Relaxed crystal structures

CsHg2 (Imma), relaxed in r2SCAN:
{"group": "Imma", "cell": {"a": 5.643, "b": 8.744, "c": 9.318}, "sites": [["Cs", "4e", 0, 0.25, 0.0572], ["Hg", "8h", 0, 0.0716, 0.6685]]}

CsNaHg4 (P6/mmm), relaxed in r2SCAN:
{"group": "P6/mmm", "cell": {"a": 5.198, "c": 8.392}, "sites": [["Na", "1a", 0, 0, 0], ["Cs", "1b", 0, 0, 0.5], ["Hg", "4h", "1/3", "2/3", 0.1834]]}

RbLaAu2Hg2 (P-3m1), relaxed in r2SCAN:
{"group": "P-3m1", "cell": {"a": 4.898, "c": 8.65}, "sites": [["La", "1a", 0, 0, 0], ["Rb", "1b", 0, 0, 0.5], ["Au", "2d", "1/3", "2/3", 0.179], ["Hg", "2d", "2/3", "1/3", 0.209]]}

CsLaAg2Hg2 (P-3m1), relaxed in r2SCAN:
{"group": "P-3m1", "cell": {"a": 4.948, "c": 9.079}, "sites": [["La", "1a", 0, 0, 0], ["Cs", "1b", 0, 0, 0.5], ["Ag", "2d", "1/3", "2/3", 0.1803], ["Hg", "2d", "2/3", "1/3", 0.1863]]}

CsAcAu2Hg2 (P-3m1), relaxed in r2SCAN:
{"group": "P-3m1", "cell": {"a": 4.965, "c": 9.161}, "sites": [["Ac", "1a", 0, 0, 0], ["Cs", "1b", 0, 0, 0.5], ["Au", "2d", "1/3", "2/3", 0.1785], ["Hg", "2d", "2/3", "1/3", 0.2089]]}

CsCaAuHg3 (P3m1), relaxed in PBEsol:
{"group": "P3m1", "cell": {"a": 4.941, "c": 8.621}, "sites": [["Ca", "1a", 0, 0, 0], ["Cs", "1a", 0, 0, 0.4846], ["Au", "1b", "1/3", "2/3", 0.152], ["Hg", "1c", "2/3", "1/3", 0.1767], ["Hg", "1b", "1/3", "2/3", 0.8096], ["Hg", "1c", "2/3", "1/3", 0.8081]]}

CsBaAuHg3 (P3m1), relaxed in PBEsol:
{"group": "P3m1", "cell": {"a": 5.042, "c": 9.037}, "sites": [["Ba", "1a", 0, 0, 0], ["Cs", "1a", 0, 0, 0.4834], ["Au", "1b", "1/3", "2/3", 0.1785], ["Hg", "1c", "2/3", "1/3", 0.2009], ["Hg", "1b", "1/3", "2/3", 0.7852], ["Hg", "1c", "2/3", "1/3", 0.7832]]}

CsSrAuHg3 (P3m1), relaxed in PBEsol:
{"group": "P3m1", "cell": {"a": 5.017, "c": 8.78}, "sites": [["Sr", "1a", 0, 0, 0], ["Cs", "1a", 0, 0, 0.4833], ["Au", "1b", "1/3", "2/3", 0.1598], ["Hg", "1c", "2/3", "1/3", 0.1857], ["Hg", "1b", "1/3", "2/3", 0.803], ["Hg", "1c", "2/3", "1/3", 0.7957]]}

CsYbAuHg3 (P3m1), relaxed in PBEsol:
{"group": "P3m1", "cell": {"a": 4.894, "c": 8.707}, "sites": [["Yb", "1a", 0, 0, 0], ["Cs", "1a", 0, 0, 0.4833], ["Au", "1b", "1/3", "2/3", 0.1465], ["Hg", "1c", "2/3", "1/3", 0.1763], ["Hg", "1b", "1/3", "2/3", 0.8071], ["Hg", "1c", "2/3", "1/3", 0.8087]]}

CsCaAuHg3 (P3m1), relaxed in r2SCAN:
{"group": "P3m1", "cell": {"a": 5.003, "c": 8.752}, "sites": [["Ca", "1a", 0, 0, 0], ["Cs", "1a", 0, 0, 0.4845], ["Au", "1b", "1/3", "2/3", 0.1499], ["Hg", "1c", "2/3", "1/3", 0.1765], ["Hg", "1b", "1/3", "2/3", 0.8085], ["Hg", "1c", "2/3", "1/3", 0.8066]]}

CsCaAuHg3 (P21/m), relaxed in r2SCAN:
{"group": "P2_1/m", "cell": {"a": 8.746, "b": 4.944, "c": 8.815, "beta": 89.75}, "sites": [["Ca", "2e", 0.2321, 0.25, -0.0024], ["Cs", "2e", 0.2418, 0.25, 0.4936], ["Au", "2e", 0.0855, 0.75, 0.1609], ["Hg", "2e", 0.584, 0.25, 0.1854], ["Hg", "2e", 0.4109, 0.75, 0.1708], ["Hg", "2e", 0.9203, 0.25, 0.1927]]}

CsCaAuHg3 (P6/mmm), relaxed in r2SCAN:
{"group": "P6/mmm", "cell": {"a": 5.007, "c": 17.404}, "sites": [["Cs", "2e", 0, 0, 0.3414], ["Ca", "2e", 0, 0, 0.0945], ["Au", "2c", "1/3", "2/3", 0], ["Hg", "2d", "1/3", "2/3", 0.5], ["Hg", "4h", "1/3", "2/3", 0.1788]]}
